Relaxed structures: Ge/Si0.3125Ge0.6875 on Si0.03125Ge0.96875(001)

Each layer is strained to the substrate's lattice, and an alloy is one quasirandom cell.

Bulk Si0.3125Ge0.6875, strained in its (001) plane (22 Ge and 10 Si atoms), relaxed in r2SCAN+rVV10:
32
Lattice="7.9804 0 0 0 7.9804 0 0 0 11.0501" pbc="T T T"
Ge 3.986 4.02 0.65
Si 0.03 0.026 0.678
Si 0.006 3.964 0.658
Ge 3.96 7.95 0.672
Si 1.973 0.001 2.037
Ge 6.009 0.006 2.032
Ge 1.968 3.989 2.043
Ge 6.014 3.984 2.038
Ge 2.015 1.964 3.441
Ge 1.978 6.017 3.416
Ge 6.003 5.99 3.439
Ge 5.965 1.99 3.465
Si 3.985 1.99 4.829
Ge 3.982 5.991 4.819
Ge 0.004 1.965 4.864
Ge 0.009 6.018 4.858
Ge 3.985 0.027 6.218
Ge 0.008 3.999 6.237
Ge 3.979 3.963 6.21
Si 0.004 7.974 6.243
Ge 1.968 0.003 7.632
Ge 5.982 4.014 7.63
Ge 6.011 7.956 7.61
Ge 1.995 3.987 7.655
Si 1.959 1.991 9.006
Ge 6.023 1.987 9.011
Si 2.013 5.989 9
Si 5.968 5.993 9.005
Ge 3.96 1.986 10.337
Si 3.986 5.994 10.316
Si 0.031 1.992 10.387
Ge 0.005 5.988 10.366

A superlattice of the two layers (82 Ge and 14 Si atoms), relaxed in r2SCAN:
96
Lattice="7.9804 0 0 0 7.9804 0 0 0 33.545" pbc="T T T"
Ge 0 0.004 0.732
Ge 3.991 0.024 0.692
Ge 0.006 3.986 0.719
Ge 3.985 3.966 0.683
Ge 2.005 0.005 2.127
Ge 5.975 0.005 2.126
Ge 2.003 3.986 2.123
Ge 5.977 3.986 2.113
Ge 1.998 1.996 3.541
Ge 5.982 1.998 3.538
Ge 2.001 5.984 3.533
Ge 5.98 5.982 3.53
Ge 0 1.996 4.949
Ge 0 5.985 4.942
Ge 3.99 1.995 4.954
Ge 3.99 5.985 4.951
Ge 3.991 -0.001 6.365
Ge 0 3.992 6.362
Ge 3.99 3.991 6.365
Ge -0.001 7.979 6.361
Ge 1.995 0 7.777
Ge 5.986 0 7.777
Ge 1.995 3.991 7.777
Ge 5.986 3.991 7.777
Ge 1.996 1.995 9.191
Ge 5.985 1.995 9.19
Ge 1.996 5.985 9.191
Ge 5.984 5.985 9.19
Ge 3.991 1.996 10.607
Ge 7.979 1.996 10.603
Ge 3.991 5.985 10.607
Ge 7.979 5.985 10.601
Ge 3.99 0 12.022
Ge 3.992 3.991 12.024
Ge 7.979 3.991 12.015
Ge 0 7.98 12.013
Ge 1.99 0 13.429
Ge 5.991 0 13.43
Ge 1.99 3.991 13.428
Ge 5.991 3.991 13.438
Ge 1.987 1.996 14.838
Ge 5.994 1.99 14.847
Ge 1.981 5.985 14.841
Ge 6 5.99 14.85
Ge 3.986 1.993 16.237
Ge 3.986 5.989 16.236
Ge 0.005 1.991 16.279
Ge 0.005 5.989 16.293
Si 0 3.98 17.638
Ge 3.99 3.991 17.641
Si 0.026 0.01 17.658
Ge 3.963 0 17.654
Si 1.97 0.008 19.011
Ge 6.011 0.007 19.015
Ge 1.963 3.983 19.02
Ge 6.017 3.983 19.024
Ge 2.011 1.963 20.422
Ge 5.969 1.99 20.447
Ge 1.98 6.018 20.386
Ge 6 5.991 20.419
Ge 0.004 1.964 21.845
Si 3.985 1.99 21.804
Ge 0.01 6.019 21.831
Ge 3.979 5.991 21.796
Ge 3.984 0.028 23.192
Ge 0.009 4 23.211
Ge 3.979 3.963 23.184
Si 0.005 7.972 23.217
Ge 1.967 0.003 24.605
Ge 1.995 3.987 24.629
Ge 5.983 4.014 24.603
Ge 6.011 7.955 24.581
Si 1.958 1.991 25.976
Ge 6.024 1.986 25.982
Si 2.013 5.99 25.97
Si 5.968 5.994 25.975
Ge 3.959 1.985 27.305
Ge 0.006 5.989 27.334
Si 3.986 5.995 27.282
Si 0.033 1.991 27.357
Si 0.032 0.025 28.697
Si 0.006 3.965 28.674
Ge 3.986 4.022 28.661
Ge 3.959 7.948 28.689
Ge 6.01 0.006 30.047
Ge 6.011 3.984 30.046
Si 1.973 0 30.056
Ge 1.971 3.99 30.055
Ge 1.98 6.013 31.435
Ge 6 5.986 31.449
Ge 2.023 1.967 31.451
Ge 5.958 1.994 31.474
Si 3.985 1.99 32.847
Ge 3.987 5.99 32.837
Ge 0.005 1.989 32.855
Ge 0.004 5.991 32.869
